Relaxed structures from a DFT study of C on O's site next to interstitial H in ZrO2 (P21/c); on the O site with 3 Zr at a mean 2.09 Å

They can include metastable forms, forms that only their symmetry keeps from distorting, and reference structures, such as a clean host or a free molecule. Many lattices were held, and may come from another functional. Learned potentials proposed many of the starting structures, and made any amorphous part.

A supercell with the defect (1 C, 1 H, 95 O and 48 Zr atoms, net moment 1 μB), relaxed in HSE06:
145
Lattice="-4.2917 -10.4497 -5.2508 4.2917 -10.4497 5.2508 -11.1685 5.2249 5.2802" pbc="T T T"
Zr -3.36 -10.216 -3.746
O -4.9 -9.051 -2.767
O -4.435 -11.766 -2.522
O -4.489 -6.54 -2.493
O -2.631 -14.769 -1.824
O -7.753 -9.582 -1.8
O -2.616 -9.55 -1.828
O -2.626 -4.341 -1.806
Zr -5.936 -10.566 -1.545
Zr -6.062 -5.434 -1.513
Zr -3.834 -13.265 -1.095
C -7.162 -12.326 -1.068
Zr -8.957 -8.071 -1.087
Zr -3.779 -8.02 -1.093
O -2.097 -17.389 -0.806
O -2.104 -12.165 -0.797
O -12.399 -6.958 -0.78
O -7.247 -6.948 -0.793
O -2.08 -6.936 -0.79
O -0.226 -19.621 -0.125
O -5.401 -14.402 -0.115
O -0.237 -14.402 -0.122
O -10.528 -9.198 -0.101
O -0.231 -9.18 -0.121
O -5.349 -9.135 -0.109
O -10.536 -3.959 -0.11
O -5.38 -3.95 -0.105
O -0.228 -3.946 -0.119
O -4.914 -11.687 0.136
O -10.076 -6.5 0.14
O -4.92 -6.481 0.133
O -3.067 -13.942 0.8
O -8.204 -8.731 0.81
O -3.035 -8.72 0.809
O -13.349 -3.488 0.813
O -8.21 -3.507 0.814
O -3.07 -3.457 0.864
Zr -1.336 -18.044 1.095
Zr -6.522 -12.868 1.106
Zr -1.343 -12.84 1.104
Zr -11.642 -7.616 1.123
Zr -6.49 -7.618 1.11
Zr -1.321 -7.616 1.112
Zr -11.64 -2.385 1.119
Zr -6.491 -2.394 1.112
Zr -1.324 -2.362 1.095
Zr -4.248 -15.451 1.534
Zr 0.907 -15.451 1.533
Zr -9.403 -10.235 1.534
Zr -4.234 -10.227 1.539
Zr 0.905 -10.234 1.533
Zr -9.405 -5.004 1.542
Zr -4.247 -5.013 1.548
Zr 0.898 -4.991 1.534
Zr -4.212 0.218 1.535
O -2.424 -0.747 1.706
O -2.52 -16.539 1.831
O -7.68 -11.339 1.794
O -2.523 -11.34 1.841
O -12.817 -6.1 1.842
O -7.703 -6.131 1.843
O -2.52 -6.101 1.824
O -7.685 -0.897 1.848
O -5.825 -14.337 2.51
O -0.658 -14.319 2.513
O -10.97 -9.109 2.525
O -5.812 -9.12 2.512
O -0.658 -9.105 2.514
O -10.968 -3.876 2.523
O -5.861 -3.908 2.523
O -0.676 -3.862 2.515
O -5.798 1.336 2.527
O -5.35 -17.023 2.761
O -10.517 -11.79 2.769
O -5.36 -11.8 2.76
O -0.198 -11.792 2.759
O -10.511 -6.574 2.776
O -5.375 -6.595 2.752
O -0.206 -6.562 2.757
O -5.357 -1.367 2.761
O -10.507 -1.343 2.772
H -2.859 -2.392 3.216
O -3.49 -14.778 3.432
O -8.641 -9.568 3.429
O -3.485 -9.572 3.442
O 1.661 -9.569 3.444
O -8.636 0.882 3.447
O -8.647 -14.803 3.458
O -3.588 -4.47 3.492
O -8.654 -4.351 3.453
Zr -6.92 -15.901 3.742
Zr -6.917 -10.67 3.73
Zr -1.764 -10.67 3.744
Zr -6.95 -5.482 3.742
Zr -1.794 -5.454 3.742
Zr -6.921 -0.23 3.739
Zr -12.083 -10.659 3.751
Zr -12.078 -5.447 3.755
Zr -12.065 -0.209 3.755
Zr -9.83 -13.279 4.168
Zr -4.68 -13.28 4.164
Zr 0.479 -13.278 4.165
Zr -9.84 -8.068 4.173
Zr -4.677 -8.068 4.168
Zr 0.474 -8.051 4.16
Zr -4.815 -2.917 4.191
Zr -9.833 -2.835 4.175
Zr -9.824 2.39 4.176
O 2.215 -12.205 4.427
O -8.108 -12.171 4.455
O -2.959 -12.171 4.472
O -8.126 -6.968 4.48
O -2.944 -6.991 4.459
O -8.111 -1.738 4.475
O -6.247 -9.195 5.145
O -1.082 -9.186 5.144
O -6.325 -4.02 5.197
O -10.935 -11.707 5.4
O -5.783 -11.723 5.39
O -0.624 -11.717 5.387
O -10.942 -6.496 5.406
O -5.785 -6.525 5.39
O -0.641 -6.486 5.382
O -10.931 -1.259 5.405
O -5.799 -1.3 5.392
O -10.92 3.966 5.383
O -9.072 -8.734 6.076
O -3.914 -8.738 6.072
O 1.216 -8.668 6.072
O -9.093 -3.49 6.095
O -3.968 -3.508 6.097
O -9.069 1.726 6.076
Zr -7.357 -7.624 6.378
Zr -2.193 -7.63 6.37
Zr -7.378 -2.396 6.397
Zr -5.104 -10.235 6.796
Zr -5.124 -5.033 6.816
O -8.545 -11.338 7.108
O -8.54 -6.107 7.099
O -3.393 -6.127 7.092
O -8.556 -0.88 7.106
O -6.673 -9.11 7.779
O -6.682 -3.879 7.799
O -6.22 -6.575 8.02
Zr -7.786 -5.443 9.009
